Relaxed structures from a DFT study of a free-standing (11-20) film of 6 cation layers cut from α (corundum, R-3c) Al2O3; indexed on a 4.8 × 4.8 × 13.0 Å cell, bare

They can include metastable forms, forms that only their symmetry keeps from distorting, and reference structures, such as a clean host or a free molecule. Many lattices were held, and may come from another functional. Learned potentials proposed many of the starting structures, and made any amorphous part.

A film (24 Al and 36 O atoms), relaxed in r2SCAN+rVV10:
60
Lattice="5.1177 0 0 0.7097 6.946 0 0 0 27.7" pbc="T T F"
O 3.078 5.204 7.012
O 0.796 0.686 7.265
O 4.651 2.778 7.265
Al 4.337 4.428 7.9
Al 1.819 5.982 7.9
Al 4.269 1.073 7.989
Al 1.179 2.392 7.989
O 1.187 4.163 8.556
O 4.97 6.246 8.555
O 2.724 1.732 8.784
O 5.283 1.732 9.484
O 3.737 4.135 9.611
O 2.421 6.274 9.61
Al 1.62 1.01 10.341
Al 3.83 2.454 10.343
Al 1.948 4.503 10.263
Al 4.21 5.906 10.263
O 3.403 0.67 11.02
O 2.046 2.793 11.02
O 5.638 5.207 11.203
O 3.08 5.207 11.766
O 0.842 0.666 11.975
O 4.607 2.797 11.976
Al 4.169 1.017 12.688
Al 1.278 2.442 12.687
Al 4.516 4.507 12.681
Al 1.643 5.905 12.677
O 1.198 4.145 13.395
O 4.965 6.265 13.409
O 2.723 1.724 13.592
O 5.28 1.726 14.154
O 3.763 4.138 14.335
O 2.408 6.265 14.343
Al 1.97 4.501 15.036
Al 1.607 1.018 15.064
Al 3.837 2.435 15.067
Al 4.205 5.913 15.073
O 2.04 2.8 15.733
O 3.383 0.679 15.795
O 5.65 5.222 15.956
O 3.086 5.17 16.524
O 0.819 0.697 16.768
O 4.61 2.793 16.757
Al 1.295 2.468 17.361
Al 1.619 5.881 17.391
Al 4.112 1.075 17.491
Al 4.502 4.497 17.514
O 1.16 4.127 18.073
O 4.876 6.3 18.116
O 2.686 1.889 18.252
O 2.334 6.072 19.032
O 4.969 1.596 19.278
O 4.245 4.226 19.444
Al 4.023 6.138 19.777
Al 3.262 2.397 19.876
Al 1.011 4.476 19.882
Al 0.912 0.409 20.091
O 2.621 0.711 20.593
O 2.017 3.349 20.653
O 5.607 6.053 20.688

A film (24 Al and 36 O atoms), relaxed in r2SCAN+rVV10:
60
Lattice="5.1177 0 0 0.7097 6.946 0 0 0 27.7" pbc="T T F"
O 3.069 5.204 6.99
O 0.786 0.685 7.243
O 4.641 2.777 7.243
Al 4.328 4.427 7.878
Al 1.811 5.981 7.878
Al 4.259 1.072 7.968
Al 1.169 2.39 7.968
O 1.178 4.162 8.534
O 4.96 6.246 8.534
O 2.714 1.731 8.764
O 5.273 1.731 9.463
O 3.727 4.134 9.589
O 2.411 6.274 9.589
Al 1.938 4.503 10.241
Al 4.2 5.905 10.241
Al 1.609 1.009 10.321
Al 3.819 2.453 10.321
O 3.393 0.669 11
O 2.035 2.793 11
O 5.628 5.204 11.182
O 3.069 5.204 11.744
O 0.833 0.664 11.954
O 4.595 2.797 11.954
Al 4.161 1.016 12.667
Al 1.266 2.446 12.667
Al 4.504 4.507 12.658
Al 1.634 5.9 12.659
O 1.184 4.145 13.384
O 4.954 6.263 13.384
O 2.714 1.731 13.574
O 5.273 1.731 14.126
O 3.743 4.145 14.316
O 2.395 6.263 14.316
Al 1.603 1.016 15.033
Al 3.825 2.446 15.033
Al 1.945 4.507 15.042
Al 4.193 5.9 15.042
O 3.392 0.664 15.746
O 2.036 2.797 15.746
O 5.628 5.204 15.956
O 3.069 5.204 16.518
O 0.834 0.669 16.7
O 4.594 2.793 16.7
Al 4.168 1.009 17.379
Al 1.26 2.453 17.379
Al 4.497 4.503 17.459
Al 1.642 5.905 17.459
O 1.168 4.134 18.111
O 4.97 6.274 18.111
O 2.714 1.731 18.237
O 5.273 1.731 18.937
O 3.737 4.162 19.166
O 2.401 6.246 19.166
Al 1.701 1.072 19.732
Al 3.728 2.39 19.732
Al 1.769 4.427 19.822
Al 4.37 5.981 19.823
O 3.345 0.685 20.457
O 2.083 2.777 20.457
O 5.628 5.204 20.71

A film (24 Al and 36 O atoms), relaxed in r2SCAN+rVV10:
60
Lattice="5.1177 0 0 0.7097 6.946 0 0 0 27.7" pbc="T T F"
O 3.607 2.581 7.036
O 3.124 5.355 7.006
O 0.857 0.908 7.16
Al 1.851 2.383 7.564
Al 4.225 4.2 7.67
O 0.905 3.911 7.757
Al 1.79 6.095 7.801
Al 4.361 1.173 8.018
O 5.137 6.331 8.506
O 2.713 1.615 8.968
O 5.238 1.778 9.487
O 3.704 4.11 9.514
O 2.421 6.221 9.562
Al 4.294 5.952 10.12
Al 1.569 1.028 10.292
Al 3.815 2.413 10.357
Al 2.08 4.551 10.425
O 2.051 2.824 11.049
O 3.394 0.624 11.061
O 5.644 5.189 11.147
O 3.091 5.213 11.795
O 0.841 0.668 11.964
O 4.599 2.799 11.985
Al 4.159 1.007 12.684
Al 1.275 2.436 12.69
Al 4.532 4.51 12.674
Al 1.653 5.934 12.707
O 1.204 4.153 13.392
O 4.985 6.258 13.411
O 2.725 1.722 13.602
O 5.288 1.722 14.156
O 3.773 4.141 14.338
O 2.424 6.27 14.354
Al 1.981 4.499 15.039
Al 1.619 1.024 15.073
Al 3.848 2.436 15.067
Al 4.218 5.91 15.08
O 2.05 2.802 15.739
O 3.396 0.679 15.8
O 0.547 5.223 15.96
O 3.098 5.17 16.53
O 0.831 0.699 16.774
O 4.621 2.794 16.76
Al 1.305 2.47 17.368
Al 1.631 5.882 17.396
Al 4.123 1.077 17.494
Al 4.513 4.497 17.521
O 1.171 4.128 18.08
O 4.887 6.302 18.121
O 2.698 1.892 18.257
O 2.345 6.074 19.038
O 4.98 1.599 19.283
O 4.255 4.228 19.45
Al 4.034 6.141 19.782
Al 3.272 2.4 19.881
Al 1.022 4.478 19.889
Al 0.923 0.411 20.096
O 2.631 0.714 20.598
O 2.028 3.351 20.659
O 5.618 6.056 20.694
